Relaxed surfaces of HfTa2C3 (Immm)

Miller indices refer to the conventional cell with roughly a = 3.2 Å, b = 4.5 Å, c = 9.6 Å. A slab's termination, or an adsorbate's site, needn't be the most stable one. Unless it was free, the lattice is the bulk crystal's, which may come from another functional.

A (010) slab (12 C, 4 Hf and 8 Ta atoms), relaxed in RPBE:
24
Lattice="3.2157 0 0 0 9.6488 0 0 0 21.8238" pbc="T T F"
Hf 0 0 7.519
C 1.608 1.674 7.474
C 1.608 4.824 7.467
C 1.608 7.974 7.474
Ta 0 3.239 7.675
Ta 0 6.41 7.675
C 0 0 9.695
Ta 1.608 1.574 9.817
C 0 3.188 9.752
Hf 1.608 4.824 9.847
C 0 6.461 9.752
Ta 1.608 8.075 9.817
Hf 0 0 11.977
Ta 0 3.251 12.007
Ta 0 6.398 12.007
C 1.608 1.637 12.072
C 1.608 4.824 12.129
C 1.608 8.012 12.072
Ta 1.608 1.586 14.149
Ta 1.608 8.063 14.149
C 0 3.15 14.35
Hf 1.608 4.824 14.304
C 0 6.499 14.35
C 0 0 14.357

A (010) slab with CO added as an adsorbate (25 C, 8 Hf, 1 O and 16 Ta atoms), relaxed in RPBE with the first 24 atoms held:
50
Lattice="6.4313 0 0 0 9.6488 0 0 0 21.8238" pbc="T T F"
C 1.608 1.674 6.224
C 4.823 1.674 6.224
C 1.608 4.824 6.217
C 4.823 4.824 6.217
C 1.608 7.974 6.224
C 4.823 7.974 6.224
Hf 0 0 6.269
Hf 3.216 0 6.269
Ta 0 3.239 6.425
Ta 3.216 3.239 6.425
Ta 0 6.41 6.425
Ta 3.216 6.41 6.425
C 0 0 8.445
C 3.216 0 8.445
C 0 3.188 8.502
C 3.216 3.188 8.502
C 0 6.461 8.502
C 3.216 6.461 8.502
Ta 1.608 1.574 8.567
Ta 4.823 1.574 8.567
Hf 1.608 4.824 8.597
Hf 4.823 4.824 8.597
Ta 1.608 8.075 8.567
Ta 4.823 8.075 8.567
Hf 3.23 0.025 10.738
Hf 6.417 0.025 10.738
Ta 3.221 6.397 10.747
Ta 6.426 6.397 10.747
C 1.608 1.641 10.82
C 4.823 1.64 10.774
Ta 3.237 3.235 10.773
Ta 6.41 3.235 10.773
C 1.608 8.018 10.815
C 4.823 8.017 10.819
C 1.608 4.825 10.873
C 4.823 4.824 10.881
Ta 1.608 1.592 12.898
Ta 4.823 8.049 12.891
Ta 1.608 8.074 12.888
Ta 4.824 1.577 12.986
Hf 1.608 4.834 13.044
C 0.016 3.167 13.09
C 3.2 3.167 13.09
Hf 4.824 4.835 13.055
C 3.219 6.501 13.092
C 6.428 6.501 13.092
C 0.015 9.638 13.103
C 3.201 9.638 13.103
C 4.825 1.529 15.21
O 4.826 1.512 16.362

A (010) slab with CO added as an adsorbate (25 C, 8 Hf, 1 O and 16 Ta atoms), relaxed in RPBE with the first 24 atoms held:
50
Lattice="6.4313 0 0 0 9.6488 0 0 0 21.8238" pbc="T T F"
C 1.608 1.674 6.224
C 4.823 1.674 6.224
C 1.608 4.824 6.217
C 4.823 4.824 6.217
C 1.608 7.974 6.224
C 4.823 7.974 6.224
Hf 0 0 6.269
Hf 3.216 0 6.269
Ta 0 3.239 6.425
Ta 3.216 3.239 6.425
Ta 0 6.41 6.425
Ta 3.216 6.41 6.425
C 0 0 8.445
C 3.216 0 8.445
C 0 3.188 8.502
C 3.216 3.188 8.502
C 0 6.461 8.502
C 3.216 6.461 8.502
Ta 1.608 1.574 8.567
Ta 4.823 1.574 8.567
Hf 1.608 4.824 8.597
Hf 4.823 4.824 8.597
Ta 1.608 8.075 8.567
Ta 4.823 8.075 8.567
Hf 3.218 0 10.722
Hf 6.428 0 10.722
C 1.608 1.64 10.817
C 4.823 1.638 10.823
Ta 3.233 3.268 10.77
Ta 6.413 3.268 10.771
Ta 3.233 6.382 10.769
Ta 6.413 6.382 10.77
C 1.608 8.009 10.817
C 4.823 8.011 10.823
C 1.608 4.825 10.885
C 4.823 4.825 10.855
Ta 1.608 1.583 12.89
Ta 4.823 1.575 12.898
Ta 1.608 8.065 12.89
Ta 4.823 8.073 12.899
C 0 0 13.103
C 3.215 0 13.103
C 0.008 3.141 13.09
C 3.208 3.141 13.091
Hf 1.607 4.825 13.056
Hf 4.824 4.824 13.124
C 0.007 6.507 13.09
C 3.209 6.507 13.091
C 4.859 4.745 15.491
O 4.888 4.681 16.638
